Relaxed structures: Ia-3 Sc2O3(100) on Pbca HfO2(001)

1 cell of Sc2O3(100) on 2 of HfO2(001), with [010] along [010]; the film is strained by +2.4% and +1.3% in the plane and −1.6% along its normal. The learned potential PET-MAD placed the film on the substrate, for up to three pairs of terminations. DFT then relaxed up to 6 Å on each side of the interface, with the rest of the substrate held and the rest of the film rigid, and the same atoms of each slab alone.

The strained slab of Ia-3 Sc2O3(100) alone (96 O and 64 Sc atoms), relaxed in r2SCAN+rVV10:
160
Lattice="0 9.9676 0 -10.074 0 0 0 0 34.56" pbc="T T F"
O -8.271 9.743 6.7
Sc -9.255 8.559 7.853
Sc -4.331 8.628 7.884
Sc -7.431 0.939 8.056
Sc -2.092 5.926 8.219
O -1.018 7.738 8.359
O -3.339 4.489 8.643
O -5.93 9.276 8.62
O -8.656 2.411 8.706
O -3.26 9.901 8.738
O -6.316 4.987 8.835
O -8.31 7.172 8.824
O -3.599 7.157 8.938
O -5.993 1.992 9.124
O -0.85 4.963 9.298
O -8.552 9.769 9.35
Sc -7.179 3.545 9.787
Sc -4.824 5.528 9.852
Sc -4.762 0.764 10.032
Sc -2.126 8.576 10.03
Sc -2.245 3.656 10.116
Sc -9.6 6.288 10.102
Sc -7.167 8.363 10.103
Sc -9.525 1.404 10.183
O -3.573 2.222 10.925
O -5.725 7.152 10.938
O -0.763 9.812 10.891
O -8.585 4.783 10.956
O -1.182 7.134 11.242
O -0.829 2.539 11.267
O -3.124 4.922 11.331
O -6.204 9.853 11.311
O -8.132 2.104 11.375
O -5.843 4.421 11.399
O -3.454 9.467 11.406
O -8.485 7.456 11.502
Sc -2.162 1.02 12.074
Sc -7.117 5.922 12.098
Sc -9.31 3.519 12.444
Sc -4.33 3.515 12.45
Sc -10.052 8.482 12.449
Sc -5.004 8.469 12.431
Sc -7.154 1 12.808
Sc -2.145 6.006 12.789
O -5.836 2.523 13.47
O -0.799 4.465 13.47
O -3.459 7.507 13.47
O -8.496 9.449 13.47
O -3.102 2.087 13.585
O -8.139 4.902 13.585
O -6.194 7.07 13.585
O -1.157 9.885 13.585
O -8.572 2.193 13.961
O -3.535 4.795 13.961
O -0.724 7.177 13.961
O -5.761 9.778 13.961
Sc -9.685 0.652 14.858
Sc -4.648 1.352 14.858
Sc -7.166 3.494 14.858
Sc -2.129 3.494 14.858
Sc -9.685 5.636 14.858
Sc -4.648 6.336 14.858
Sc -7.167 8.478 14.858
Sc -2.129 8.478 14.858
O -0.724 2.193 15.756
O -5.761 4.795 15.756
O -8.572 7.177 15.756
O -3.535 9.779 15.756
O -6.194 2.086 16.131
O -1.157 4.902 16.131
O -3.102 7.07 16.131
O -8.139 9.885 16.131
O -3.459 2.523 16.247
O -8.496 4.465 16.247
O -5.837 7.507 16.247
O -0.799 9.449 16.247
Sc -2.129 1.002 16.928
Sc -7.166 5.986 16.928
Sc -10.044 3.494 17.28
Sc -5.007 3.494 17.279
Sc -9.326 8.478 17.28
Sc -4.289 8.478 17.28
Sc -7.166 1.002 17.631
Sc -2.129 5.986 17.631
O -8.496 2.523 18.312
O -3.459 4.465 18.312
O -0.799 7.507 18.312
O -5.836 9.449 18.312
O -1.157 2.086 18.427
O -6.194 4.902 18.428
O -8.139 7.07 18.427
O -3.102 9.885 18.427
O -5.761 2.193 18.803
O -0.724 4.795 18.803
O -3.535 7.177 18.803
O -8.572 9.779 18.803
Sc -4.648 0.652 19.701
Sc -9.685 1.352 19.701
Sc -7.166 3.494 19.701
Sc -2.129 3.494 19.701
Sc -4.648 5.636 19.701
Sc -9.685 6.336 19.701
Sc -7.166 8.478 19.701
Sc -2.129 8.478 19.701
O -3.535 2.193 20.598
O -8.572 4.795 20.598
O -5.761 7.177 20.598
O -0.724 9.779 20.598
O -8.139 2.087 20.974
O -3.102 4.902 20.974
O -1.157 7.07 20.974
O -6.194 9.885 20.974
O -0.799 2.523 21.089
O -5.837 4.465 21.089
O -8.496 7.507 21.089
O -3.459 9.449 21.089
Sc -2.14 1.008 21.749
Sc -7.152 5.965 21.77
Sc -9.318 3.493 22.112
Sc -4.293 3.504 22.128
Sc -10.063 8.456 22.108
Sc -4.961 8.452 22.103
Sc -7.13 0.986 22.482
Sc -2.187 6.056 22.454
O -0.814 4.525 23.057
O -3.09 2.125 23.247
O -5.84 2.501 23.157
O -6.167 7.048 23.227
O -3.453 7.548 23.152
O -1.155 9.871 23.18
O -8.122 4.836 23.325
O -8.463 9.433 23.294
O -3.571 4.826 23.622
O -0.709 7.196 23.596
O -5.717 9.746 23.63
O -8.527 2.155 23.665
Sc -9.838 0.597 24.372
Sc -9.775 5.697 24.449
Sc -7.045 8.318 24.433
Sc -4.53 1.236 24.518
Sc -7.174 3.383 24.538
Sc -2.13 3.619 24.452
Sc -4.465 6.457 24.712
Sc -2.118 8.432 24.771
O -0.741 2.204 25.2
O -8.451 7.016 25.266
O -3.308 0.008 25.438
O -5.691 4.822 25.633
O -0.974 4.806 25.742
O -2.975 6.99 25.722
O -6.031 2.067 25.82
O -0.65 9.569 25.848
O -3.361 2.692 25.933
O -5.958 7.49 25.916
O -8.261 4.227 26.225
Sc -7.202 6.047 26.335
Sc -1.863 1.065 26.503
Sc -4.957 3.342 26.674
Sc -0.034 3.4 26.692
O -1.037 2.241 27.854
